Relaxed point defects in CuLi4NaSb2 (Cc)

Each is one defect in a periodic cell, named by the atoms that it adds and removes. Nearby atoms may have rearranged, and its site needn't be the most stable one. Unless it was free, the lattice is the bulk crystal's, which may come from another functional.

Sb in place of one Na atom (Cu8Li32Na7Sb17, charge -2), loosely relaxed in r2SCAN:
64
Lattice="9.7272 0 0.4249 -4.5676 -9.3684 6.4776 4.5676 -9.3684 -6.4776" pbc="T T T"
Li 5.862 -8.425 -5.425
Li 9.122 -8.025 -5.187
Li 4.752 -11.138 -4.884
Sb 11.69 -10.599 -4.861
Sb 7.439 -10.724 -4.54
Cu 6.286 -13.006 -3.704
Sb 3.896 -8.819 -3.601
Cu 11.16 -8.291 -3.504
Li 4.828 -6.013 -3.266
Li 2.576 -12.896 -3.135
Li 9.527 -6.08 -2.957
Li 9.704 -10.418 -2.904
Li 7.371 -8.267 -2.794
Li 5.516 -10.418 -2.445
Li 2.448 -6.767 -2.27
Li 7.626 -11.837 -2.006
Sb 4.75 -3.552 -1.597
Na 7.341 -15.08 -1.465
Sb 5.026 -12.821 -1.401
Na 2.438 -10.394 -1.422
Sb 9.824 -8.14 -1.166
Li 2.614 -16.169 -1.148
Na 7.161 -5.534 -1.138
Sb 9.803 -3.339 -1.149
Sb 9.93 -12.749 -1.023
Sb 5.112 -7.956 -0.999
Cu 4.019 -5.694 -0.39
Cu 8.948 -0.963 -0.227
Cu 8.994 -10.375 -0.142
Li 4.939 -1.171 0.002
Cu 4.819 -15.053 0.089
Li 2.615 -13.08 0.102
Li 0.275 -5.705 0.05
Li 2.383 -3.582 0.096
Li 7.283 -17.575 0.263
Li -0.036 -15.163 0.254
Li 2.674 -8.149 0.331
Li 5.137 -10.39 0.444
Li 7.482 -8.207 0.427
Li 7.343 -12.825 0.489
Li 8.062 -3.556 0.839
Li 0.189 -12 1.218
Sb 2.626 -15.339 1.73
Li 5.077 -7.136 1.681
Sb 7.028 -15.219 1.832
Na 0.127 -8.284 1.784
Sb 2.584 -5.866 1.809
Na 5.01 -3.73 1.802
Sb 2.665 -10.697 1.93
Sb 7.534 -10.51 2.071
Na 4.82 -12.944 2.155
Sb 7.608 -5.891 2.163
Cu 1.816 -13.125 2.836
Li -2.197 -13.019 3.258
Cu 6.912 -8.206 3.257
Li 0.296 -10.553 3.499
Li 0.14 -5.757 3.451
Li 5.094 -10.337 3.569
Li 2.755 -8.395 3.586
Li 5.644 -5.723 4.017
Li 2.701 -11.566 4.747
Sb 0.403 -8.119 5.025
Na -2.249 -10.248 5.094
Sb 5.211 -8.075 5.266

Sb in place of one Na atom (Cu8Li32Na7Sb17, charge +1, atomic moments summing to 0.5 μB), loosely relaxed in r2SCAN:
64
Lattice="9.7272 0 0.4249 -4.5676 -9.3684 6.4776 4.5676 -9.3684 -6.4776" pbc="T T T"
Sb 11.919 -10.64 -4.572
Sb 7.23 -10.67 -4.511
Sb 4.121 -8.386 -4.488
Cu 6.436 -13.012 -3.533
Cu 11.307 -8.407 -3.315
Li 2.485 -13.033 -3.058
Li 4.845 -5.755 -3.068
Li 9.618 -10.417 -2.86
Li 7.234 -8.293 -2.911
Li 5.054 -10.453 -2.776
Li 9.733 -5.881 -2.667
Li 2.5 -6.779 -1.962
Li 7.387 -11.418 -1.761
Sb 4.948 -12.812 -1.351
Na 2.361 -10.425 -1.388
Na 7.198 -15.095 -1.297
Sb 4.958 -3.472 -1.33
Sb 9.825 -8.172 -1.165
Na 7.2 -5.762 -1.201
Sb 9.817 -12.766 -1.058
Sb 4.957 -8.045 -1.145
Sb 9.806 -3.363 -1.075
Cu 4.206 -15.06 -0.274
Cu 4.154 -5.695 -0.29
Cu 9.052 -10.396 -0.082
Cu 9.087 -0.922 -0.072
Li 0.22 -5.709 0.138
Li 2.492 -3.622 0.12
Li 7.279 -17.714 0.183
Li 0.196 -15.18 0.161
Li 2.523 -13.006 0.162
Li 4.921 -1.031 0.273
Li 5.056 -10.405 0.401
Li 7.394 -8.322 0.375
Li 2.633 -8.223 0.413
Li 2.201 -17.579 0.482
Li 7.496 -12.871 0.5
Li 7.523 -3.646 0.512
Li 0.221 -12.033 1.259
Li 0.186 -2.65 1.276
Li 4.895 -16.908 1.484
Li 5.049 -7.268 1.595
Na 0.048 -8.33 1.838
Sb 2.716 -15.216 1.911
Sb 2.619 -5.87 1.856
Sb 2.642 -10.652 1.974
Na 4.877 -3.65 2.006
Na 4.884 -12.93 2.071
Sb 7.518 -10.621 2.063
Sb 7.478 -15.389 2.171
Sb 7.564 -5.975 2.181
Cu 1.899 -13.009 2.981
Cu 6.771 -8.358 3.094
Li 0.209 -5.716 3.384
Li -2.061 -13.011 3.456
Li 0.352 -10.556 3.595
Li 5.067 -10.388 3.555
Li 2.705 -8.305 3.563
Li 5.267 -5.763 3.833
Li -2.066 -6.76 4.505
Li 2.789 -11.34 4.774
Na -2.24 -10.363 5.016
Sb 0.298 -8.072 5.194
Sb 5.2 -8.113 5.186

Sb in place of one Na atom (Cu8Li32Na7Sb17, charge -1, atomic moments summing to 0.5 μB), loosely relaxed in r2SCAN:
64
Lattice="9.7272 0 0.4249 -4.5676 -9.3684 6.4776 4.5676 -9.3684 -6.4776" pbc="T T T"
Li 5.933 -8.43 -5.468
Li 9.111 -8.026 -5.171
Li 4.781 -11.155 -5.004
Sb 11.723 -10.628 -4.825
Sb 7.428 -10.707 -4.537
Cu 6.288 -12.998 -3.696
Sb 3.858 -8.654 -3.714
Cu 11.122 -8.327 -3.456
Li 4.869 -5.908 -3.19
Li 2.558 -12.92 -3.134
Li 9.693 -10.448 -2.89
Li 9.532 -6.052 -2.903
Li 7.379 -8.256 -2.798
Li 5.503 -10.391 -2.502
Li 2.416 -6.751 -2.195
Li 7.619 -11.829 -1.997
Sb 4.769 -3.541 -1.578
Na 7.355 -15.082 -1.457
Na 2.422 -10.376 -1.452
Sb 5.025 -12.8 -1.381
Li 2.59 -16.181 -1.208
Sb 9.807 -8.159 -1.162
Na 7.17 -5.556 -1.111
Sb 9.809 -3.352 -1.142
Sb 9.921 -12.758 -1.014
Sb 5.068 -7.957 -1.045
Cu 4.013 -5.677 -0.377
Cu 8.938 -0.974 -0.26
Cu 8.978 -10.389 -0.136
Cu 4.764 -15.078 0.014
Li 4.955 -1.159 0.031
Li 2.602 -13.063 0.105
Li 0.276 -5.716 0.068
Li 2.389 -3.579 0.101
Li 7.26 -17.617 0.231
Li 0.002 -15.186 0.266
Li 5.115 -10.392 0.429
Li 2.657 -8.161 0.359
Li 7.465 -8.219 0.428
Li 7.406 -12.825 0.495
Li 8.062 -3.59 0.84
Li 0.203 -11.98 1.224
Sb 2.667 -15.327 1.747
Li 5.075 -7.134 1.676
Na 0.111 -8.299 1.802
Sb 2.591 -5.861 1.818
Na 5.008 -3.735 1.81
Sb 7.073 -15.29 1.869
Sb 2.665 -10.691 1.93
Na 4.845 -12.925 2.127
Sb 7.519 -10.525 2.066
Sb 7.612 -5.915 2.175
Cu 1.839 -13.114 2.839
Cu 6.886 -8.225 3.247
Li -2.179 -13.012 3.28
Li 0.312 -10.543 3.51
Li 0.151 -5.758 3.454
Li 5.085 -10.34 3.558
Li 2.753 -8.387 3.581
Li 5.62 -5.733 4.009
Li 2.705 -11.574 4.746
Sb 0.397 -8.114 5.039
Na -2.242 -10.254 5.08
Sb 5.207 -8.087 5.268

Sb in place of one Li atom (Cu8Li31Na8Sb17, charge +2), loosely relaxed in r2SCAN:
64
Lattice="9.7272 0 0.4249 -4.5676 -9.3684 6.4776 4.5676 -9.3684 -6.4776" pbc="T T T"
Na 4.584 -8.325 -4.629
Sb 7.24 -10.675 -4.513
Sb 12.085 -10.597 -4.356
Cu 6.495 -13.017 -3.503
Cu 11.314 -8.351 -3.314
Li 2.529 -13.008 -3.1
Li 4.775 -5.75 -3.096
Li 4.905 -10.547 -2.912
Li 9.624 -10.343 -2.95
Li 7.273 -8.307 -2.894
Li 9.732 -5.892 -2.652
Li 2.483 -6.7 -1.977
Li 7.32 -11.266 -1.744
Na 2.356 -10.375 -1.484
Sb 4.972 -12.839 -1.346
Sb 4.908 -8.086 -1.284
Sb 4.934 -3.462 -1.323
Na 7.149 -15.177 -1.214
Sb 9.76 -12.733 -1.161
Na 7.157 -5.724 -1.181
Sb 9.799 -8.156 -1.123
Sb 9.754 -3.405 -1.066
Cu 4.208 -15.082 -0.276
Cu 4.161 -5.704 -0.292
Cu 9.128 -10.36 0.016
Cu 9.028 -1.043 -0.039
Li 0.155 -15.147 0.143
Li 2.599 -13.037 0.107
Li 2.489 -3.658 0.147
Li 0.156 -5.731 0.155
Li 4.982 -10.431 0.257
Li 7.358 -8.282 0.321
Li 2.583 -8.186 0.336
Li 7.329 -17.733 0.357
Li 2.587 -17.62 0.356
Li 5.036 -1.044 0.372
Li 7.261 -12.957 0.498
Li 7.474 -3.509 0.584
Sb 0.072 -12.313 1.324
Li 0.212 -2.703 1.283
Li 5.034 -7.365 1.448
Li 5.017 -16.791 1.484
Sb 2.636 -15.291 1.832
Na 0.016 -8.257 1.872
Sb 2.629 -5.891 1.873
Sb 2.66 -10.634 1.952
Na 4.904 -3.66 1.962
Na 4.862 -13.054 2.102
Sb 7.397 -10.518 2.088
Sb 7.466 -15.372 2.161
Sb 7.491 -5.968 2.198
Cu 1.878 -13.085 2.972
Cu 6.714 -8.276 3.207
Li -2.146 -13.041 3.426
Li 0.215 -5.712 3.382
Li 2.713 -8.285 3.608
Li 0.341 -10.503 3.684
Li 5.076 -10.456 3.714
Li 5.145 -5.944 3.761
Li -2.099 -6.665 4.566
Li 2.754 -11.409 4.746
Na -2.252 -10.45 5.117
Sb 0.329 -8.093 5.196
Sb 5.187 -8.176 5.328

Sb in place of one Li atom (Cu8Li31Na8Sb17, charge -2), loosely relaxed in r2SCAN:
64
Lattice="9.7272 0 0.4249 -4.5676 -9.3684 6.4776 4.5676 -9.3684 -6.4776" pbc="T T T"
Na 4.564 -8.336 -4.674
Sb 7.165 -10.646 -4.536
Sb 11.992 -10.548 -4.415
Cu 6.468 -13.041 -3.555
Cu 11.257 -8.301 -3.33
Li 2.299 -13.032 -3.195
Li 4.709 -5.883 -2.969
Li 4.929 -10.499 -2.95
Li 9.514 -10.432 -2.893
Li 7.282 -8.299 -2.922
Li 9.766 -5.741 -2.646
Li 2.395 -6.744 -1.778
Sb 4.686 -12.804 -1.583
Li 7.279 -11.525 -1.555
Na 2.275 -10.418 -1.568
Sb 4.857 -8.104 -1.412
Sb 9.67 -12.886 -1.307
Sb 4.957 -3.523 -1.259
Sb 9.689 -8.125 -1.237
Na 7.132 -5.831 -1.11
Na 7.109 -14.825 -0.994
Sb 9.842 -3.449 -0.947
Cu 3.997 -14.961 -0.33
Cu 4.218 -5.784 -0.179
Cu 9.184 -10.436 -0.116
Li 5.047 -10.457 -0.031
Cu 8.993 -1.051 -0.036
Li 0.296 -15.079 0.14
Li 0.079 -5.809 0.185
Li 2.496 -3.642 0.154
Li 2.232 -12.77 0.295
Li 7.268 -8.392 0.266
Li 7.361 -3.327 0.349
Li 7.375 -17.624 0.379
Li 2.586 -17.482 0.363
Li 4.989 -0.954 0.491
Li 2.004 -8.538 0.562
Li 8.604 -12.792 1.173
Li 0.101 -2.729 1.348
Li 4.685 -7.911 1.354
Li 5.047 -16.527 1.5
Na 5.299 -13.05 1.564
Sb 0.519 -10.813 1.72
Sb 2.531 -5.985 1.824
Sb 2.667 -15.079 1.948
Sb 7.093 -10.569 1.884
Sb 3.458 -10.482 2.044
Na 4.848 -3.681 1.987
Sb 7.329 -6.003 2.088
Sb 7.561 -15.312 2.24
Na -0.421 -8.182 2.255
Cu 0.994 -13.127 2.648
Cu 6.487 -8.35 3.118
Li 0.178 -5.659 3.333
Li -2.031 -12.987 3.453
Li 4.991 -5.997 3.648
Li 2.919 -8.153 3.679
Li 3.182 -12.644 3.761
Li 5.24 -10.545 3.973
Li 1.369 -10.443 4.174
Li -2.2 -6.638 4.406
Na -1.836 -10.332 4.797
Sb 0.387 -7.952 5.304
Sb 5.306 -8.154 5.467

Sb in place of one Li atom (Cu8Li31Na8Sb17, charge +1, atomic moments summing to 0.5 μB), loosely relaxed in r2SCAN:
64
Lattice="9.7272 0 0.4249 -4.5676 -9.3684 6.4776 4.5676 -9.3684 -6.4776" pbc="T T T"
Na 4.573 -8.312 -4.644
Sb 7.232 -10.673 -4.511
Sb 12.074 -10.6 -4.352
Cu 6.493 -13.035 -3.514
Cu 11.298 -8.349 -3.31
Li 2.496 -13.008 -3.1
Li 4.757 -5.735 -3.113
Li 4.86 -10.544 -2.924
Li 9.604 -10.358 -2.927
Li 7.282 -8.31 -2.895
Li 9.734 -5.9 -2.676
Li 2.475 -6.68 -1.982
Li 7.264 -11.293 -1.752
Sb 4.927 -12.854 -1.381
Na 2.293 -10.405 -1.449
Sb 4.891 -8.078 -1.323
Sb 4.954 -3.469 -1.313
Na 7.156 -15.166 -1.19
Sb 9.717 -12.751 -1.174
Na 7.171 -5.7 -1.215
Sb 9.8 -8.135 -1.113
Sb 9.82 -3.422 -1.022
Cu 4.198 -15.086 -0.277
Cu 4.186 -5.722 -0.27
Cu 9 -10.318 -0.07
Cu 9.031 -1.051 -0.03
Li 2.586 -13.06 0.145
Li 0.149 -15.046 0.224
Li 4.968 -10.438 0.207
Li 0.164 -5.749 0.186
Li 2.51 -3.665 0.151
Li 7.322 -8.26 0.289
Li 2.586 -8.182 0.338
Li 7.336 -17.741 0.367
Li 2.569 -17.605 0.351
Li 5.055 -1.055 0.381
Li 7.311 -12.967 0.538
Li 7.513 -3.536 0.628
Sb 0.121 -12.005 1.255
Li 0.224 -2.692 1.296
Li 5.024 -7.466 1.444
Li 5.018 -16.785 1.479
Sb 2.655 -15.293 1.861
Na -0.046 -8.363 1.852
Sb 2.655 -5.912 1.891
Sb 2.814 -10.613 2.006
Sb 7.187 -10.519 1.992
Na 4.915 -3.667 1.967
Na 4.87 -13.015 2.124
Sb 7.456 -15.374 2.164
Sb 7.479 -5.986 2.194
Cu 1.789 -13.066 2.888
Cu 6.682 -8.291 3.222
Li -2.082 -13.003 3.348
Li 0.212 -5.746 3.364
Li 2.753 -8.281 3.636
Li 5.127 -5.982 3.746
Li 0.54 -10.496 3.769
Li 5.09 -10.42 3.786
Li -2.116 -6.649 4.558
Li 2.856 -11.593 4.713
Na -2.202 -10.442 5.08
Sb 0.329 -8.097 5.195
Sb 5.227 -8.158 5.404

Sb in place of one Cu atom (Cu7Li32Na8Sb17, charge +2), loosely relaxed in r2SCAN:
64
Lattice="9.7272 0 0.4249 -4.5676 -9.3684 6.4776 4.5676 -9.3684 -6.4776" pbc="T T T"
Sb 7.264 -10.704 -4.555
Sb 11.982 -10.553 -4.47
Na 4.58 -8.449 -4.516
Cu 6.1 -13.11 -3.738
Cu 11.308 -8.327 -3.27
Li 2.648 -12.928 -3.18
Li 9.639 -10.377 -3.105
Li 4.822 -5.769 -3.089
Li 7.321 -8.248 -2.897
Li 9.722 -5.802 -2.727
Li 5.579 -10.512 -2.447
Li 7.65 -12.36 -2.279
Li 2.395 -15.928 -1.867
Li 2.566 -6.594 -1.905
Na 2.512 -10.399 -1.565
Sb 4.898 -3.498 -1.383
Sb 4.966 -12.89 -1.34
Na 7.191 -5.638 -1.261
Sb 4.952 -8.065 -1.2
Na 7.109 -15.236 -1.146
Sb 9.878 -8.07 -1.084
Sb 9.778 -3.335 -1.096
Sb 9.949 -12.836 -1.043
Sb 8.22 -10.418 -0.573
Cu 4.172 -15.097 -0.249
Cu 4.225 -5.711 -0.214
Cu 8.892 -0.957 -0.167
Li 2.486 -3.663 0.128
Li 2.567 -12.992 0.195
Li 0.187 -15.132 0.297
Li 2.569 -8.23 0.345
Li 0.152 -5.58 0.306
Li 5.038 -1.08 0.28
Li 7.31 -17.677 0.384
Li 2.566 -17.567 0.376
Li 5.017 -10.422 0.396
Li 7.263 -8.002 0.478
Li 7.548 -3.513 0.588
Li 7.462 -13.045 0.671
Li 0.243 -11.647 1.065
Li 0.214 -2.274 1.192
Li 5.006 -16.799 1.494
Li 4.907 -7.493 1.594
Sb 2.649 -15.26 1.892
Na 0.04 -8.283 1.88
Sb 2.615 -5.905 1.891
Na 4.99 -3.677 1.896
Sb 2.621 -10.63 1.954
Na 4.846 -12.964 2.088
Sb 7.504 -15.394 2.233
Sb 7.465 -5.929 2.25
Sb 7.444 -10.57 2.258
Cu 1.771 -13.008 2.868
Cu 6.765 -8.276 3.222
Li -2.054 -13.057 3.439
Li 0.168 -5.827 3.47
Li 0.323 -10.55 3.641
Li 4.944 -10.312 3.612
Li 2.652 -8.343 3.654
Li 5.078 -5.876 3.752
Li 2.728 -11.517 4.662
Na -2.28 -10.411 5.154
Sb 0.286 -8.105 5.212
Sb 5.22 -8.11 5.342

Sb in place of one Cu atom (Cu7Li32Na8Sb17, charge +1, atomic moments summing to 0.5 μB), loosely relaxed in r2SCAN:
64
Lattice="9.7272 0 0.4249 -4.5676 -9.3684 6.4776 4.5676 -9.3684 -6.4776" pbc="T T T"
Sb 7.252 -10.702 -4.548
Sb 11.95 -10.576 -4.485
Na 4.566 -8.496 -4.485
Cu 6.198 -13.101 -3.683
Cu 11.321 -8.336 -3.32
Li 2.634 -12.972 -3.182
Li 9.609 -10.335 -3.089
Li 4.808 -5.759 -3.098
Li 7.36 -8.251 -2.861
Li 9.711 -5.72 -2.741
Li 5.736 -10.474 -2.314
Li 7.723 -12.264 -2.157
Li 2.294 -15.781 -1.863
Li 2.553 -6.622 -1.937
Na 2.503 -10.423 -1.569
Sb 4.897 -3.496 -1.376
Sb 5.001 -12.886 -1.336
Na 7.153 -15.218 -1.158
Sb 4.924 -8.052 -1.226
Sb 9.862 -7.995 -1.167
Na 7.174 -5.652 -1.248
Sb 10.041 -13.054 -1.094
Sb 9.764 -3.335 -1.081
Sb 8.47 -10.392 -0.391
Cu 4.184 -15.099 -0.258
Cu 4.194 -5.705 -0.235
Cu 8.897 -0.984 -0.153
Li 2.474 -3.651 0.14
Li 2.574 -13.039 0.159
Li 0.166 -5.62 0.243
Li 0.199 -15.173 0.305
Li 2.548 -8.215 0.307
Li 5.012 -1.077 0.281
Li 7.295 -17.686 0.367
Li 2.554 -17.529 0.357
Li 5.055 -10.402 0.413
Li 7.216 -8.076 0.436
Li 7.532 -3.534 0.581
Li 7.503 -13.024 0.666
Li 0.283 -11.711 1.006
Li 0.193 -2.315 1.262
Li 5.006 -16.775 1.505
Li 4.903 -7.48 1.553
Na 0.002 -8.319 1.834
Sb 2.658 -15.253 1.906
Sb 2.601 -10.62 1.944
Sb 2.597 -5.916 1.873
Na 4.964 -3.685 1.929
Na 4.843 -12.922 2.059
Sb 7.511 -15.38 2.227
Sb 7.476 -5.959 2.186
Sb 7.387 -10.563 2.281
Cu 1.779 -13.002 2.872
Cu 6.727 -8.246 3.252
Li -2.072 -13.038 3.452
Li 0.162 -5.825 3.45
Li 0.262 -10.565 3.617
Li 4.911 -10.303 3.628
Li 2.623 -8.331 3.637
Li 5.07 -5.933 3.713
Li 2.7 -11.476 4.679
Na -2.303 -10.391 5.157
Sb 0.264 -8.095 5.204
Sb 5.169 -8.118 5.368

Na in place of one Sb atom (Cu8Li32Na9Sb15, charge +2), relaxed in r2SCAN:
64
Lattice="9.7272 0 0.4249 -4.5676 -9.3684 6.4776 4.5676 -9.3684 -6.4776" pbc="T T T"
Na 4.587 -8.332 -4.629
Sb 7.222 -10.656 -4.502
Sb 12.03 -10.548 -4.442
Cu 6.419 -12.99 -3.533
Cu 11.349 -8.298 -3.301
Li 2.429 -12.979 -3.14
Li 4.779 -5.767 -3.09
Li 5.015 -10.528 -2.851
Li 9.666 -10.374 -2.895
Li 7.327 -8.358 -2.802
Li 9.673 -5.867 -2.679
Li 2.407 -6.516 -2.041
Li 7.472 -11.44 -1.78
Na 2.399 -10.37 -1.662
Sb 4.864 -3.453 -1.367
Sb 4.944 -12.788 -1.277
Sb 4.864 -8.083 -1.254
Na 7.2 -15.047 -1.188
Sb 9.859 -8.166 -1.093
Na 7.138 -5.76 -1.122
Sb 9.675 -3.367 -1.099
Sb 9.828 -12.759 -1.012
Cu 4.258 -15.119 -0.269
Cu 4.131 -5.692 -0.32
Li 2.448 -13.292 -0.074
Cu 9.026 -0.979 -0.078
Li 0.131 -15.186 0.107
Cu 9.2 -10.437 0.07
Li 2.488 -7.915 0.124
Li 0.129 -5.691 0.131
Li 2.456 -3.611 0.136
Li 5.386 -10.369 0.231
Li 7.39 -17.646 0.355
Li 2.624 -17.529 0.389
Li 7.43 -8.32 0.385
Li 5.007 -1.04 0.387
Li 7.419 -12.848 0.531
Li 7.451 -3.55 0.604
Li 0.155 -2.616 1.258
Li 5.098 -16.773 1.505
Li -0.034 -12.58 1.473
Li 5.005 -7.341 1.47
Na 2.457 -10.673 1.561
Sb 2.579 -5.855 1.825
Sb 2.689 -15.239 1.935
Na -0.034 -8.173 1.884
Na 4.945 -13.042 2.03
Na 4.876 -3.636 2.044
Sb 7.552 -10.572 2.129
Sb 7.518 -15.291 2.16
Sb 7.481 -5.956 2.175
Cu 1.942 -13.109 3.133
Cu 6.717 -8.336 3.138
Li -2.226 -12.972 3.435
Li 0.185 -5.642 3.393
Li 0.101 -10.565 3.609
Li 5.21 -10.439 3.718
Li 2.822 -8.129 3.663
Li 5.259 -5.827 3.843
Li -2.037 -6.766 4.468
Li 2.629 -11.248 4.907
Na -2.287 -10.403 5.17
Sb 0.396 -8.104 5.175
Sb 5.244 -8.139 5.325

Na in place of one Sb atom (Cu8Li32Na9Sb15, charge -2), relaxed in r2SCAN:
64
Lattice="9.7272 0 0.4249 -4.5676 -9.3684 6.4776 4.5676 -9.3684 -6.4776" pbc="T T T"
Li 9.448 -7.741 -4.934
Na 4.625 -8.264 -4.575
Sb 7.282 -10.638 -4.501
Sb 12.139 -10.494 -4.28
Cu 6.246 -12.951 -3.671
Cu 11.317 -8.234 -3.254
Li 2.485 -12.914 -3.095
Li 4.727 -5.799 -3.056
Li 4.92 -10.606 -2.914
Li 9.685 -10.349 -2.895
Li 7.303 -8.378 -2.758
Li 9.62 -5.927 -2.766
Li 2.295 -6.308 -1.977
Li 7.414 -11.547 -1.878
Na 2.342 -10.335 -1.496
Sb 4.84 -3.586 -1.382
Sb 4.87 -8.058 -1.259
Na 7.153 -15.07 -1.2
Sb 4.901 -12.791 -1.239
Sb 9.793 -8.083 -1.09
Na 7.135 -5.699 -1.13
Sb 9.865 -3.479 -1.123
Sb 9.785 -12.734 -1.04
Cu 4.202 -15.142 -0.207
Cu 4.078 -5.752 -0.201
Cu 9.043 -10.327 -0.047
Li 5.624 -1.137 0.025
Li 0.163 -15.078 0.233
Li 2.39 -13.257 0.167
Li 5.427 -10.345 0.182
Li 2.458 -7.881 0.184
Li 2.454 -3.695 0.166
Li 2.546 -17.606 0.315
Li 0.183 -5.615 0.278
Li 7.345 -17.588 0.448
Li 7.381 -8.22 0.432
Li 7.425 -12.831 0.579
Li 7.696 -3.392 0.661
Li 0.351 -1.888 0.767
Li 0.093 -12.035 1.235
Li 4.853 -7.584 1.559
Na 2.747 -10.569 1.726
Sb 2.642 -15.445 1.939
Na 4.838 -13.066 2.042
Na 0.013 -8.22 1.964
Sb 2.575 -5.879 2.01
Na 4.887 -3.635 1.996
Sb 7.46 -15.288 2.14
Sb 7.51 -10.497 2.125
Sb 7.468 -5.926 2.228
Cu 1.661 -13.157 2.711
Li -2.086 -12.96 3.34
Cu 6.693 -8.28 3.257
Li 0.161 -5.669 3.468
Li 0.562 -10.675 3.672
Li 5.176 -10.376 3.831
Li 5.167 -5.915 3.845
Li 2.873 -8.556 4.046
Li 2.851 -11.983 4.413
Li -2.106 -6.617 4.586
Na -2.049 -10.438 5.064
Sb 0.323 -8.088 5.192
Sb 5.344 -8.144 5.545
Cu 3.743 -10.355 5.973

Na in place of one Sb atom (Cu8Li32Na9Sb15, charge +1, atomic moments summing to 0.3 μB), relaxed in r2SCAN:
64
Lattice="9.7272 0 0.4249 -4.5676 -9.3684 6.4776 4.5676 -9.3684 -6.4776" pbc="T T T"
Na 4.615 -8.356 -4.647
Sb 7.227 -10.649 -4.496
Sb 12.026 -10.553 -4.436
Cu 6.401 -12.977 -3.526
Cu 11.332 -8.305 -3.305
Li 2.431 -12.991 -3.111
Li 4.786 -5.771 -3.105
Li 9.658 -10.372 -2.886
Li 5.014 -10.536 -2.84
Li 7.345 -8.343 -2.835
Li 9.693 -5.902 -2.681
Li 2.446 -6.558 -2.039
Li 7.448 -11.429 -1.766
Na 2.4 -10.38 -1.616
Sb 4.871 -3.492 -1.373
Sb 4.92 -12.777 -1.258
Sb 4.891 -8.075 -1.275
Na 7.183 -15.04 -1.185
Na 7.141 -5.724 -1.163
Sb 9.887 -8.161 -1.063
Sb 9.695 -3.371 -1.093
Sb 9.804 -12.771 -1.035
Cu 4.21 -15.112 -0.285
Cu 4.135 -5.704 -0.282
Cu 8.98 -0.99 -0.113
Li 0.157 -15.168 0.137
Li 2.414 -13.236 0.071
Cu 9.182 -10.426 0.053
Li 2.535 -7.916 0.176
Li 0.146 -5.684 0.155
Li 2.48 -3.622 0.16
Li 7.383 -17.656 0.341
Li 5.355 -10.34 0.26
Li 2.638 -17.534 0.368
Li 7.426 -8.306 0.372
Li 5.021 -1.054 0.356
Li 7.392 -12.853 0.548
Li 7.451 -3.536 0.599
Li 0.177 -2.577 1.239
Li -0.02 -12.445 1.394
Li 5.087 -16.766 1.463
Li 4.972 -7.407 1.482
Na 2.525 -10.583 1.636
Na -0.017 -8.186 1.898
Sb 2.579 -5.847 1.885
Sb 2.691 -15.324 1.954
Na 4.885 -13.037 2.06
Sb 7.539 -10.565 2.123
Na 4.872 -3.636 2.058
Sb 7.509 -15.307 2.16
Sb 7.474 -5.959 2.174
Cu 1.849 -13.08 2.96
Cu 6.706 -8.326 3.149
Li -2.205 -12.983 3.426
Li 0.182 -5.643 3.405
Li 0.14 -10.618 3.59
Li 5.192 -10.38 3.707
Li 2.876 -8.144 3.659
Li 5.229 -5.851 3.832
Li -2.046 -6.752 4.47
Li 2.662 -11.371 4.768
Na -2.284 -10.414 5.158
Sb 0.39 -8.109 5.16
Sb 5.277 -8.121 5.382

Na in place of one Sb atom (Cu8Li32Na9Sb15, charge -1, atomic moments summing to 0.3 μB), relaxed in r2SCAN:
64
Lattice="9.7272 0 0.4249 -4.5676 -9.3684 6.4776 4.5676 -9.3684 -6.4776" pbc="T T T"
Li 9.492 -7.687 -4.933
Na 4.627 -8.272 -4.589
Sb 7.28 -10.651 -4.504
Sb 12.124 -10.487 -4.309
Cu 6.272 -12.962 -3.658
Cu 11.333 -8.234 -3.238
Li 2.477 -12.918 -3.104
Li 4.711 -5.833 -3.044
Li 4.925 -10.605 -2.914
Li 9.684 -10.36 -2.893
Li 7.305 -8.403 -2.738
Li 9.613 -5.918 -2.735
Li 2.262 -6.28 -1.974
Li 7.426 -11.564 -1.879
Na 2.34 -10.344 -1.511
Sb 4.844 -3.56 -1.414
Na 7.157 -15.068 -1.209
Sb 4.892 -12.8 -1.243
Sb 4.853 -8.092 -1.238
Sb 9.794 -8.106 -1.078
Na 7.132 -5.721 -1.11
Sb 9.858 -3.474 -1.098
Sb 9.783 -12.754 -1.035
Cu 4.203 -15.145 -0.206
Cu 4.096 -5.741 -0.249
Cu 9.037 -10.36 -0.045
Li 5.587 -1.118 0.046
Li 2.388 -13.245 0.125
Li 2.46 -3.679 0.148
Li 0.142 -15.096 0.216
Li 5.448 -10.374 0.151
Li 2.451 -7.867 0.151
Li 2.558 -17.569 0.323
Li 0.172 -5.636 0.264
Li 7.358 -17.57 0.446
Li 7.381 -8.238 0.431
Li 7.412 -12.849 0.567
Li 7.694 -3.415 0.673
Li 0.346 -1.89 0.776
Li 0.04 -12.102 1.273
Li 4.9 -7.503 1.552
Na 2.744 -10.56 1.703
Na -0.005 -8.229 1.945
Sb 2.656 -15.395 1.973
Na 4.869 -13.07 2.044
Sb 2.596 -5.87 1.959
Na 4.901 -3.637 1.995
Sb 7.453 -15.289 2.145
Sb 7.469 -10.516 2.122
Sb 7.468 -5.928 2.219
Cu 1.656 -13.187 2.774
Li -2.113 -12.954 3.346
Cu 6.703 -8.286 3.252
Li 0.163 -5.677 3.448
Li 0.547 -10.628 3.692
Li 5.196 -10.395 3.852
Li 5.179 -5.892 3.855
Li 2.879 -8.542 4.05
Li 2.86 -11.972 4.443
Li -2.103 -6.614 4.566
Na -2.061 -10.418 5.08
Sb 0.331 -8.074 5.188
Sb 5.341 -8.134 5.528
Cu 3.773 -10.343 5.997
